Relaxed structures from a DFT study of one Kr atom in organosilicate glass (SiCOH) with two methyl groups to three Si (modelled as Si27C18O45H54)

They can include metastable forms, forms that only their symmetry keeps from distorting, and reference structures, such as a clean host or a free molecule. Many lattices were held, and may come from another functional. Learned potentials proposed many of the starting structures, and made any amorphous part.

A cell of the film with one added Kr (18 C, 54 H, 1 Kr, 45 O and 27 Si atoms), relaxed in r2SCAN+rVV10:
145
Lattice="12.1381 -0.1756 0.0355 -0.1779 12.2876 0.3125 0.0369 0.3095 12.2571" pbc="T T T"
H 10.794 5.241 0.237
O 2.027 11.823 0.524
C 4.469 10.444 0.622
H 9.286 3.062 0.754
O 4.25 0.993 0.905
C 9.938 2.203 0.931
H 4.062 9.476 0.942
Si 10.676 9.458 0.889
H 5.511 10.496 0.949
O 7.128 4.583 1.114
H 9.307 1.344 1.184
Si 5.617 1.779 1.209
C 11.284 5.308 1.212
O 4.728 6.859 1.197
H 8.264 9.186 1.156
O 11.787 10.625 1.168
H 8.717 10.896 1.245
H 11.935 4.436 1.312
Si 3.425 11.786 1.324
Si 0.091 7.038 1.398
C 9.017 9.884 1.537
O 11.179 8.091 1.594
O 6.726 0.714 1.748
H 10.552 2.431 1.809
H 10.504 5.249 1.98
O 5.46 2.958 2.323
Si 6.516 4.193 2.594
H 8.983 9.834 2.628
Si 4.94 6.811 2.789
O 0.977 6.878 2.75
O 3.154 11.545 2.909
O 5.691 5.448 3.208
O 5.845 8.078 3.245
O 6.464 10.635 3.195
O 2.157 9.151 3.321
O 8.616 0.028 3.42
H 8.432 2.866 3.39
Si 6.858 12.194 3.428
O 3.511 6.87 3.531
H 11.421 11.904 3.487
C 7.864 3.732 3.744
Si 2.068 7.575 3.703
H 8.557 4.571 3.868
H 10.901 10.313 4.025
Si 2.935 10.394 4.011
H 0.567 1.395 4.066
Si 5.86 9.438 4.11
O 6.169 0.491 4.347
H 2.207 2.018 4.271
H 0.828 3.117 4.416
H 10.906 5.968 4.365
C 11.042 11.35 4.35
C 1.175 2.099 4.634
O 4.36 9.838 4.564
H 7.456 3.487 4.728
H 10.792 7.692 4.74
Si 9.455 12.014 4.981
H 11.816 11.337 5.122
C 10.923 6.698 5.18
O 1.609 7.418 5.237
O 2.122 10.986 5.263
O 6.766 9.259 5.432
O 9.767 1.13 5.477
H 10.067 6.502 5.834
Si 5.775 0.41 5.935
H 10.25 4.119 5.905
O 8.787 10.885 5.946
O 4.191 0.14 6.058
Si 0.366 6.797 6.086
H 5.591 2.808 6.348
Si 1.126 1.813 6.455
O 0.753 5.259 6.465
H 7.263 2.237 6.558
Si 7.438 10.234 6.568
C 6.214 1.998 6.743
Si 2.658 11.587 6.695
C 9.793 3.672 6.791
H 8.722 3.889 6.774
H 3.851 5.457 6.821
O 1.734 0.371 6.894
Si 10.177 1.877 6.865
O 6.394 11.438 6.92
O 11.765 1.677 7.116
O 1.994 3.003 7.159
O 0.258 7.701 7.424
H 2.434 9.295 7.492
Si 1.709 4.545 7.584
H 10.23 4.16 7.671
H 8.309 8.294 7.724
H 6.07 1.954 7.826
C 3.306 5.443 7.772
C 2.907 10.202 7.883
C 7.81 9.216 8.04
H 3.974 9.996 8.021
O 9.349 1.19 8.084
H 3.137 6.481 8.081
H 3.947 4.969 8.524
H 6.881 8.941 8.545
H 8.457 9.733 8.753
H 2.467 10.412 8.861
O 0.833 4.553 8.96
H 9.761 7.069 9.027
Si -0.035 7.972 8.987
O 11.851 9.399 9.18
Kr 4.375 0.408 9.515
Si 9.46 0.416 9.501
H 7.374 4.201 9.619
H 10.831 5.761 9.566
C 10.649 6.838 9.625
O 10.198 11.373 9.583
H 7.036 11.738 9.625
O 1.316 7.596 9.809
H 2.064 1.916 10.103
H 6.347 7.621 10.066
H 3.292 3.183 10.243
Si 11.3 10.429 10.281
H 7.236 0.821 10.438
H 8.128 5.583 10.429
C 7.614 12.228 10.413
Si 1.049 4.093 10.506
O 10.178 1.373 10.592
C 7.811 4.544 10.564
C 2.347 2.815 10.656
H 8.706 3.942 10.75
H 10.418 7.1 10.663
O 0.356 11.518 10.876
O 11.742 3.426 11.108
C 6.2 7.907 11.111
H 5.95 8.971 11.145
Si 1.855 6.98 11.196
O 3.452 7.186 11.201
O 1.486 5.417 11.344
H 7.689 11.536 11.261
O 10.63 9.592 11.515
O 5.247 5.283 11.617
H 7.156 7.769 11.629
Si 11.04 2.106 11.748
H 2.53 2.535 11.697
H 4.476 10.77 11.788
Si 6.582 4.385 11.917
Si 4.89 6.863 11.866
O 6.165 2.807 12.096
O 0.094 1.288 12.204
O 1.148 7.741 12.44
Si 0.517 12.088 12.396

A cell of the film with one added Kr (18 C, 54 H, 1 Kr, 45 O and 27 Si atoms), relaxed in r2SCAN+rVV10:
145
Lattice="12.1381 -0.1756 0.0355 -0.1779 12.2876 0.3125 0.0369 0.3095 12.2571" pbc="T T T"
O 1.05 7.265 0.201
H 10.785 5.082 0.375
H 9.22 3.145 0.606
H 3.885 9.606 0.6
C 4.354 10.597 0.563
C 9.751 2.209 0.792
O 1.848 11.833 0.754
H 9.009 1.415 0.927
Si 10.608 9.27 1.02
H 5.359 10.52 0.984
O 4.068 1.041 1.095
O 7.077 4.523 1.096
O 4.666 6.855 1.232
Si 5.475 1.792 1.29
C 11.324 5.134 1.325
O 11.655 10.494 1.302
H 8.55 10.562 1.344
H 11.998 4.274 1.365
H 8.234 8.819 1.38
Si 0.106 6.882 1.473
Si 3.296 11.808 1.457
H 10.288 2.318 1.74
O 11.189 7.925 1.707
C 8.938 9.599 1.69
O 6.6 0.714 1.762
H 10.588 5.036 2.13
O 5.411 2.975 2.406
Si 6.514 4.179 2.608
O 1.051 6.757 2.786
Si 4.947 6.808 2.815
H 8.939 9.621 2.784
O 3.131 11.463 3.037
O 5.742 5.467 3.216
O 5.859 8.085 3.227
O 6.399 10.66 3.237
O 8.63 0.012 3.262
H 8.464 2.866 3.333
O 2.14 9.072 3.412
Si 6.846 12.21 3.419
H 11.506 12.113 3.503
O 3.556 6.838 3.631
C 7.88 3.702 3.731
Si 2.083 7.489 3.775
H 1.205 1.138 3.942
H 8.556 4.549 3.892
H 11.043 10.466 3.909
Si 5.866 9.418 4.131
Si 2.929 10.295 4.124
H 0.922 2.879 4.166
H 2.549 2.209 4.342
C 11.098 11.486 4.3
O 6.307 0.552 4.413
H 10.857 5.978 4.373
C 1.487 2.012 4.531
O 4.368 9.743 4.64
H 7.49 3.395 4.706
H 10.764 7.705 4.744
Si 9.452 12.058 4.852
H 11.805 11.472 5.136
C 10.874 6.709 5.187
O 9.676 1.184 5.344
O 1.586 7.318 5.295
O 6.817 9.225 5.42
O 2.139 10.835 5.419
H 10.004 6.528 5.827
O 8.805 10.906 5.803
Si 5.837 0.376 5.971
H 10.151 4.142 6.056
Si 0.295 6.773 6.125
Si 1.224 1.797 6.343
O 4.076 12.357 6.291
H 5.652 2.763 6.466
O 0.611 5.228 6.534
Si 7.521 10.22 6.518
Kr 6.76 6.018 6.632
O 11.807 1.626 6.832
Si 10.203 1.803 6.757
H 3.709 5.531 6.79
Si 2.732 11.573 6.762
O 1.829 0.398 6.909
C 6.15 1.907 6.934
C 9.761 3.578 6.907
O 6.452 11.385 6.925
H 7.217 2.118 7.029
H 8.682 3.741 6.965
O 1.988 3.023 7.095
O 0.179 7.693 7.454
Si 1.639 4.525 7.594
H 8.745 8.458 7.62
H 10.221 3.987 7.814
C 3.199 5.488 7.759
H 3.759 9.6 7.772
O 9.492 0.943 7.941
H 5.737 1.794 7.943
C 8.041 9.226 7.96
H 3.006 6.516 8.084
C 3.057 10.371 8.107
H 7.187 8.726 8.424
H 2.131 9.88 8.42
H 3.881 5.025 8.482
H 8.548 9.832 8.714
O 0.813 4.423 8.994
H 9.69 6.894 9.008
H 3.484 10.869 8.984
Si 12.017 7.7 9.065
O 11.756 9.295 9.293
Si 9.461 0.383 9.456
H 7.115 4.165 9.59
H 10.797 5.631 9.579
C 10.572 6.701 9.627
H 6.997 11.78 9.58
O 1.23 7.46 9.834
O 10.112 11.269 9.805
H 2.055 1.743 10.038
H 7.193 1.043 10.129
H 6.243 7.68 10.076
H 3.324 2.973 10.167
C 7.547 12.382 10.311
O 10.184 1.46 10.429
H 8.073 5.409 10.405
Si 11.224 10.291 10.434
Si 1.115 3.958 10.524
C 7.642 4.409 10.52
C 2.378 2.628 10.599
H 8.464 3.695 10.631
H 10.31 6.958 10.66
O 0.299 11.353 11.035
C 6.151 7.928 11.139
O 11.829 3.343 11.207
Si 1.837 6.874 11.207
O 3.41 7.225 11.218
H 5.923 8.995 11.221
O 1.63 5.277 11.331
H 7.524 11.858 11.274
H 2.579 2.33 11.631
O 5.173 5.302 11.637
H 7.126 7.752 11.607
O 10.567 9.413 11.645
Si 10.963 2.069 11.713
H 4.473 11.193 11.765
Si 6.461 4.339 11.924
Si 4.839 6.883 11.894
O 5.955 2.793 12.142
O 11.999 0.966 12.301
Si 0.371 11.979 12.54

A cell of the film (18 C, 54 H, 45 O and 27 Si atoms), relaxed in r2SCAN+rVV10:
144
Lattice="12.1381 -0.1756 0.0355 -0.1779 12.2876 0.3125 0.0369 0.3095 12.2571" pbc="T T T"
H 10.809 5.142 0.303
C 4.436 10.6 0.535
H 9.273 3.139 0.63
H 3.982 9.602 0.588
O 1.927 11.823 0.644
C 9.834 2.22 0.813
O 4.132 1.042 1.048
H 9.117 1.409 0.982
Si 10.656 9.323 0.989
H 5.439 10.544 0.966
O 7.11 4.553 1.093
O 4.639 6.815 1.221
Si 5.528 1.805 1.273
H 11.993 4.318 1.315
C 11.331 5.186 1.263
H 8.278 8.903 1.341
O 11.719 10.538 1.254
H 8.617 10.641 1.33
Si 0.134 6.919 1.438
Si 3.353 11.812 1.395
H 10.397 2.357 1.742
O 11.23 7.974 1.674
C 8.991 9.669 1.666
O 6.657 0.746 1.78
H 10.579 5.097 2.054
O 5.429 2.999 2.375
Si 6.535 4.198 2.598
O 1.062 6.766 2.761
Si 4.95 6.81 2.798
H 8.986 9.676 2.759
O 3.142 11.475 2.971
O 5.772 5.488 3.215
O 5.846 8.112 3.166
O 6.427 10.678 3.215
O 8.657 0.012 3.316
H 8.465 2.856 3.32
O 2.171 9.077 3.353
Si 6.877 12.222 3.434
H 11.486 11.851 3.509
O 3.566 6.837 3.627
C 7.889 3.695 3.722
Si 2.098 7.503 3.745
H 8.576 4.531 3.895
H 0.654 1.375 3.957
Si 5.873 9.431 4.091
Si 2.94 10.313 4.065
H 10.935 10.282 4.074
H 2.268 2.061 4.178
H 0.848 3.11 4.277
O 6.317 0.549 4.423
H 10.888 5.969 4.352
C 11.065 11.328 4.37
C 1.228 2.111 4.522
O 4.379 9.779 4.601
H 7.488 3.384 4.691
H 10.781 7.696 4.712
Si 9.461 12.026 4.914
C 10.896 6.704 5.163
H 11.8 11.339 5.181
O 1.593 7.364 5.266
O 2.131 10.854 5.346
O 9.775 1.162 5.375
O 6.82 9.212 5.379
H 10.024 6.52 5.799
O 4.204 0.131 5.928
O 8.746 10.942 5.895
Si 5.799 0.367 5.965
H 10.142 4.152 6.005
Si 0.319 6.787 6.1
Si 1.156 1.85 6.345
H 5.719 2.755 6.492
O 0.666 5.245 6.494
Si 7.453 10.199 6.528
Si 2.687 11.612 6.692
O 1.753 0.415 6.813
Si 10.189 1.846 6.795
C 9.7 3.617 6.849
H 8.619 3.772 6.829
H 3.792 5.531 6.758
O 6.343 11.332 6.917
O 11.79 1.732 6.987
C 6.152 1.866 6.964
H 7.224 2.017 7.109
O 2.03 3.032 7.052
O 0.194 7.696 7.435
Si 1.696 4.54 7.551
H 8.693 8.451 7.629
C 3.264 5.495 7.717
H 3.724 9.656 7.729
H 10.099 4.064 7.767
O 9.438 1.017 7.975
H 5.692 1.76 7.953
H 3.067 6.524 8.035
C 7.923 9.158 7.956
C 3.013 10.425 8.051
H 7.061 8.585 8.305
H 2.089 9.932 8.365
H 3.929 5.035 8.457
H 8.329 9.735 8.791
H 3.431 10.937 8.925
O 0.872 4.456 8.953
H 9.727 6.895 9.011
Si 12.045 7.719 9.046
O 11.771 9.313 9.259
Si 9.449 0.387 9.465
H 7.211 4.205 9.589
H 10.842 5.648 9.6
C 10.612 6.718 9.631
H 6.98 11.793 9.597
O 10.104 11.274 9.734
O 1.266 7.498 9.811
H 2.104 1.779 10.022
H 6.352 7.713 10.142
H 7.196 1.02 10.209
H 3.356 3.026 10.168
C 7.546 12.364 10.341
H 8.143 5.449 10.435
Si 11.23 10.324 10.385
O 10.192 1.418 10.47
Si 1.134 3.986 10.486
C 7.719 4.444 10.531
C 2.408 2.668 10.587
H 8.544 3.736 10.649
H 10.351 6.992 10.659
O 0.298 11.407 10.968
O 11.833 3.359 11.132
Si 1.866 6.898 11.18
O 3.448 7.212 11.177
C 6.2 7.933 11.203
O 1.618 5.307 11.31
H 5.97 8.997 11.301
H 7.54 11.8 11.281
H 2.598 2.372 11.621
O 5.216 5.295 11.611
O 10.591 9.46 11.615
Si 11.01 2.081 11.702
H 7.148 7.743 11.72
H 4.559 11.176 11.733
Si 6.517 4.354 11.915
Si 4.863 6.87 11.884
O 6.035 2.801 12.13
O 12.096 1.017 12.274
O 1.137 7.612 12.438
Si 0.43 12.013 12.478

A cell of the film (18 C, 54 H, 45 O and 27 Si atoms), relaxed in r2SCAN+rVV10:
144
Lattice="12.1381 -0.1756 0.0355 -0.1779 12.2876 0.3125 0.0369 0.3095 12.2571" pbc="T T T"
H 10.802 5.132 0.311
C 4.429 10.597 0.542
H 9.273 3.139 0.644
H 3.975 9.6 0.604
O 1.921 11.826 0.66
C 9.833 2.217 0.821
O 4.131 1.044 1.044
H 9.113 1.408 0.988
Si 10.647 9.325 0.982
H 5.435 10.544 0.966
O 7.113 4.551 1.098
O 4.66 6.825 1.212
Si 5.527 1.807 1.272
H 11.986 4.316 1.329
C 11.324 5.183 1.271
H 8.269 8.905 1.34
O 11.711 10.538 1.254
H 8.607 10.644 1.318
Si 0.124 6.92 1.432
Si 3.351 11.814 1.402
H 10.398 2.348 1.749
O 11.219 7.973 1.664
C 8.982 9.673 1.659
O 6.652 0.747 1.782
H 10.572 5.099 2.063
O 5.425 3 2.375
Si 6.532 4.199 2.6
O 1.058 6.778 2.752
Si 4.953 6.815 2.792
H 8.979 9.688 2.752
O 3.15 11.482 2.98
O 5.766 5.489 3.213
O 5.848 8.114 3.17
O 6.422 10.68 3.22
O 8.653 0.015 3.314
H 8.467 2.866 3.326
O 2.167 9.088 3.355
Si 6.872 12.224 3.437
H 11.485 11.886 3.508
O 3.562 6.845 3.61
C 7.882 3.697 3.73
Si 2.095 7.511 3.737
H 0.725 1.352 3.942
H 8.561 4.537 3.913
Si 5.871 9.432 4.096
Si 2.941 10.319 4.071
H 10.947 10.306 4.057
H 2.315 2.083 4.191
H 0.865 3.094 4.254
H 10.885 5.982 4.343
O 6.316 0.551 4.429
C 11.067 11.351 4.364
C 1.267 2.107 4.513
O 4.377 9.776 4.607
H 7.477 3.377 4.694
H 10.779 7.707 4.71
Si 9.459 12.034 4.911
C 10.894 6.714 5.157
H 11.801 11.361 5.176
O 1.593 7.365 5.258
O 9.763 1.171 5.372
O 6.82 9.214 5.382
O 2.132 10.859 5.353
H 10.022 6.528 5.793
O 4.211 0.127 5.939
O 8.752 10.943 5.889
Si 5.805 0.365 5.973
H 10.138 4.161 5.996
Si 0.317 6.793 6.093
Si 1.168 1.857 6.336
H 5.711 2.749 6.516
O 0.661 5.251 6.49
Si 7.462 10.198 6.528
Si 2.689 11.614 6.701
O 1.761 0.425 6.819
Si 10.193 1.856 6.787
C 9.705 3.627 6.846
H 8.623 3.783 6.837
H 3.796 5.537 6.78
O 6.353 11.33 6.922
O 11.796 1.74 6.96
C 6.16 1.861 6.976
O 2.033 3.044 7.046
H 7.232 2.022 7.106
O 0.194 7.704 7.427
Si 1.69 4.549 7.55
H 8.753 8.485 7.62
C 3.251 5.512 7.73
H 3.715 9.656 7.74
H 10.114 4.075 7.759
C 7.95 9.155 7.948
O 9.451 1.029 7.974
H 5.716 1.744 7.971
H 3.044 6.544 8.031
C 3.008 10.428 8.061
H 7.107 8.54 8.275
H 2.081 9.94 8.374
H 3.905 5.065 8.488
H 8.322 9.731 8.798
O 0.86 4.453 8.948
H 3.428 10.937 8.935
H 9.716 6.933 9.043
Si 12.049 7.721 9.04
O 11.783 9.315 9.26
Si 9.454 0.387 9.459
H 7.234 4.202 9.594
H 10.833 5.649 9.551
C 10.618 6.72 9.627
H 6.984 11.804 9.555
O 10.121 11.281 9.722
O 1.27 7.49 9.8
H 2.085 1.769 10.021
H 3.341 3.012 10.15
H 6.277 7.733 10.088
H 7.202 0.998 10.218
C 7.549 12.347 10.32
H 8.147 5.457 10.442
Si 11.238 10.327 10.382
O 10.182 1.416 10.477
Si 1.124 3.981 10.481
C 7.733 4.449 10.539
C 2.396 2.66 10.578
H 8.565 3.75 10.665
H 10.394 6.958 10.673
O 0.305 11.407 10.972
O 11.824 3.357 11.13
Si 1.859 6.89 11.175
O 3.441 7.203 11.181
C 6.176 7.941 11.158
H 7.54 11.751 11.24
O 1.613 5.3 11.305
H 5.947 9.004 11.277
H 2.593 2.37 11.613
O 5.225 5.297 11.609
H 7.147 7.75 11.628
O 10.586 9.467 11.608
Si 11.004 2.079 11.705
H 4.545 11.166 11.737
Si 6.524 4.356 11.917
Si 4.864 6.871 11.875
O 6.038 2.802 12.13
O 12.093 1.017 12.274
O 1.121 7.606 12.425
Si 0.428 12.013 12.482

A cell of the film with one added Kr (18 C, 54 H, 1 Kr, 45 O and 27 Si atoms), relaxed in r2SCAN+rVV10:
145
Lattice="12.2926 -0.1886 -0.4651 -0.1906 12.2777 -0.1508 -0.4662 -0.141 12.1896" pbc="T T T"
C 3.074 7.045 -0.188
O 5.142 8.955 -0.159
O 11.075 10.458 -0.242
O 10.48 2.59 -0.011
Si 2.153 11.355 -0.027
Si 5.016 0.535 0.052
H 9.004 5.231 0.056
H 3.763 6.307 0.239
H 2.071 6.812 0.181
O 0.806 2.448 0.31
H 10.742 5.299 0.343
Si 3.603 8.731 0.302
H 8.752 12.098 0.321
O 3.551 0.069 0.561
O 5.465 3.665 0.616
Si 11.797 2.074 0.799
O 7.964 2.721 0.773
C 9.77 5.585 0.755
Si 9.625 7.393 0.936
O 7.132 10.24 0.977
Si 11.841 11.217 0.957
O 11.618 0.492 1.127
O 1.146 11.239 1.227
O 5.86 1.165 1.293
Si 6.486 2.677 1.416
O 8.115 7.814 1.403
H 9.627 5.051 1.697
O 3.458 8.975 1.892
O 10.66 8.016 2.056
Si 7.645 9.203 2.11
C 12.016 3.006 2.37
O 11.452 10.548 2.375
H -0.142 4.266 2.656
H 7.402 0.095 2.936
H 1.89 6.437 2.867
H 0.744 7.789 2.906
O 8.949 9.829 2.854
H 11.145 2.882 3.022
O 6.579 3.118 2.956
Si 10.513 9.368 2.977
H 2.539 0.5 3.05
H 3.538 3.416 3.075
O 6.472 8.957 3.17
H 0.604 2.828 3.373
C 1.624 7.361 3.394
Si 3.064 8.503 3.395
H 4.146 5.024 3.515
H 9.003 4.507 3.78
C 4.02 3.996 3.871
C 7.627 0.173 4.003
O 4.333 7.685 4.012
C 2.314 0.375 4.113
H 8.006 11.565 4.144
H 1.248 0.147 4.216
H 8.27 1.048 4.154
Si 5.656 3.274 4.304
O 2.76 9.838 4.269
O 6.739 6.636 4.362
H 1.343 7.08 4.415
Si 5.887 8.019 4.362
O 4.745 11.572 4.386
H 9.724 5.971 4.472
H 2.519 1.321 4.626
H 3.345 4.018 4.733
C 9.111 5.092 4.699
C 10.993 9.086 4.726
Si 3.164 11.346 4.729
Si 6.111 0.313 5.023
O 5.482 1.818 4.995
H 10.42 8.273 5.183
O 6.493 4.207 5.337
Si 7.437 5.531 5.33
H -0.233 9.039 5.268
H 10.807 9.996 5.308
H 9.653 4.475 5.423
H 5.35 9.768 5.949
C 5.972 8.871 5.977
H 6.99 9.174 6.232
O 2.972 11.441 6.339
O 6.514 -0.034 6.56
H 8.411 2.228 6.64
Kr 0.316 3.494 6.725
H 4.496 5.261 6.699
O 7.499 6.127 6.832
H 5.609 8.226 6.783
H 11.911 0.412 7.291
H 3.578 3.902 7.371
C 8.848 2.225 7.644
C 4.08 4.844 7.619
H 9.456 1.32 7.744
H 9.515 3.09 7.725
H 3.238 8.675 7.729
Si 3.18 11.112 7.909
H 3.324 5.539 8.001
H 1.582 9.247 7.972
Si 6.213 11.834 7.958
H -0.49 11.197 8.153
C 2.623 9.396 8.279
O 7.312 10.689 8.284
O 4.745 11.274 8.308
H 9.971 5.883 8.408
Si 7.595 6.477 8.414
O 6.416 3.396 8.456
C -0.321 -0.039 8.643
O 7.611 8.09 8.561
H 11.055 -0.098 8.763
O 2.534 -0.055 8.901
Si 7.5 2.281 8.902
Si 5.377 4.561 8.891
O 6.745 0.846 9.02
C 9.14 5.757 9.112
O 6.249 5.917 9.152
H 9.031 4.691 9.324
H 11.422 7.717 9.302
H 2.697 9.173 9.348
Si 7.704 9.509 9.309
Si 1.164 0.353 9.656
H 11.432 3.969 9.844
H 0.641 4.961 9.808
O 9.228 9.759 9.792
O 1.227 1.936 10.021
C 11.731 8.464 10.04
H -0.002 9.438 9.992
H 9.413 6.245 10.051
O 4.642 4.124 10.271
O 8.083 2.665 10.381
C 0.135 4.469 10.645
O 6.71 9.514 10.576
H 2.615 6.77 10.915
Si 10.252 9.14 10.892
O 0.872 11.79 10.898
H 9.205 -0.209 11.054
O 4.394 1.591 11.145
H 7.453 -0.11 11.225
Si 1.083 3.008 11.238
H 0.124 8.17 11.207
H -0.001 5.212 11.437
Si 4.143 3.182 11.461
O 5.111 11.389 11.474
C 8.399 0.17 11.689
O 2.574 3.44 11.736
O 9.477 7.954 11.692
Si 8.496 1.989 11.809
O 2.252 9.754 11.763
Si 5.791 9.954 11.809

A cell of the film with one added Kr (18 C, 54 H, 1 Kr, 45 O and 27 Si atoms), relaxed in r2SCAN+rVV10:
145
Lattice="12.2926 -0.1886 -0.4651 -0.1906 12.2777 -0.1508 -0.4662 -0.141 12.1896" pbc="T T T"
C 3.073 7.052 -0.188
O 5.143 8.956 -0.194
O 11.084 10.455 -0.245
O 10.493 2.578 -0.018
Si 2.159 11.362 -0.034
Si 5.028 0.537 0.055
H 8.967 5.228 0.059
H 3.779 6.316 0.212
H 2.083 6.813 0.211
O 0.818 2.425 0.331
H 10.712 5.292 0.303
Si 3.61 8.74 0.286
H 8.755 12.08 0.315
O 3.561 0.069 0.557
O 5.494 3.666 0.63
C 9.751 5.58 0.739
Si 11.8 2.063 0.808
O 7.984 2.701 0.788
Si 9.615 7.388 0.93
O 7.113 10.235 0.991
Si 11.847 11.209 0.958
O 11.615 0.482 1.144
O 1.152 11.244 1.221
O 5.868 1.16 1.303
Si 6.506 2.667 1.43
O 8.106 7.812 1.403
H 9.632 5.045 1.683
O 3.493 9.001 1.877
O 10.652 7.999 2.054
Si 7.643 9.199 2.118
C 12.005 3.008 2.373
O 11.467 10.526 2.371
H -0.15 4.267 2.648
H 1.893 6.457 2.814
H 0.764 7.825 2.802
O 8.955 9.829 2.844
H 7.421 0.093 2.947
H 2.568 0.502 3.03
H 11.129 2.893 3.02
O 6.6 3.106 2.97
Si 10.515 9.354 2.972
H 3.555 3.416 3.075
O 6.484 8.951 3.193
C 1.621 7.389 3.324
H 0.589 2.836 3.387
Si 3.071 8.517 3.368
H 4.173 5.022 3.51
H 8.986 4.545 3.752
C 4.039 3.996 3.87
C 7.641 0.171 4.015
O 4.324 7.685 3.998
C 2.337 0.382 4.092
H 1.269 0.16 4.19
H 8.279 1.048 4.171
H 8.021 11.564 4.156
Si 5.668 3.264 4.313
H 1.298 7.122 4.335
O 2.761 9.843 4.253
O 6.719 6.623 4.378
Si 5.875 8.011 4.371
O 4.758 11.561 4.383
H 9.717 5.985 4.483
H 2.544 1.328 4.603
H 3.362 4.026 4.73
C 9.103 5.102 4.688
C 10.989 9.069 4.722
Si 3.172 11.348 4.718
Si 6.119 0.304 5.027
O 5.486 1.808 4.999
H 10.398 8.272 5.183
Si 7.434 5.525 5.34
H -0.243 8.995 5.264
H 10.827 9.985 5.3
O 6.502 4.193 5.353
H 9.649 4.462 5.389
C 5.941 8.853 5.993
H 5.314 9.746 5.967
H 6.955 9.161 6.258
O 2.972 11.445 6.327
O 6.512 -0.043 6.566
H 8.373 2.236 6.646
H 4.492 5.249 6.711
O 7.507 6.12 6.842
H 5.577 8.2 6.791
Kr 0.229 5.944 6.936
H 11.919 0.462 7.297
H 3.518 3.95 7.429
C 8.82 2.218 7.647
C 4.071 4.871 7.646
H 9.413 1.302 7.734
H 9.499 3.072 7.73
H 3.196 8.679 7.71
H 11.77 11.061 7.71
Si 3.17 11.116 7.898
H 3.357 5.612 8.025
H 1.548 9.272 7.953
Si 6.205 11.824 7.963
C 2.59 9.406 8.262
O 7.308 10.682 8.287
O 4.736 11.259 8.304
H 9.974 5.864 8.42
Si 7.602 6.471 8.425
O 6.391 3.385 8.478
O 7.619 8.084 8.569
C -0.324 0.017 8.653
H 11.06 -0.011 8.779
O 2.534 -0.042 8.888
Si 7.481 2.272 8.914
Si 5.369 4.566 8.911
O 6.729 0.834 9.03
C 9.144 5.75 9.127
O 6.256 5.914 9.164
H 11.423 7.711 9.298
H 2.66 9.178 9.33
Si 7.714 9.506 9.312
H 9.029 4.686 9.35
Si 1.175 0.377 9.658
O 9.243 9.759 9.782
H 11.459 3.983 9.874
H 0.675 4.993 9.89
O 1.26 1.955 10.041
C 11.734 8.45 10.045
H 0.013 9.421 10.006
H 9.421 6.246 10.059
O 4.632 4.143 10.295
O 8.075 2.652 10.39
O 6.736 9.518 10.589
C 0.154 4.476 10.702
H 2.578 6.783 10.914
Si 10.257 9.136 10.891
O 0.88 11.799 10.891
H 9.228 -0.217 11.057
H 7.474 -0.121 11.206
O 4.41 1.6 11.155
H 0.117 8.143 11.213
Si 1.102 3.007 11.274
Si 4.157 3.187 11.485
H 0.001 5.197 11.511
O 5.125 11.394 11.471
C 8.413 0.157 11.684
O 9.469 7.958 11.691
Si 8.506 1.975 11.812
O 2.59 3.434 11.786
O 2.25 9.759 11.751
Si 5.798 9.956 11.807
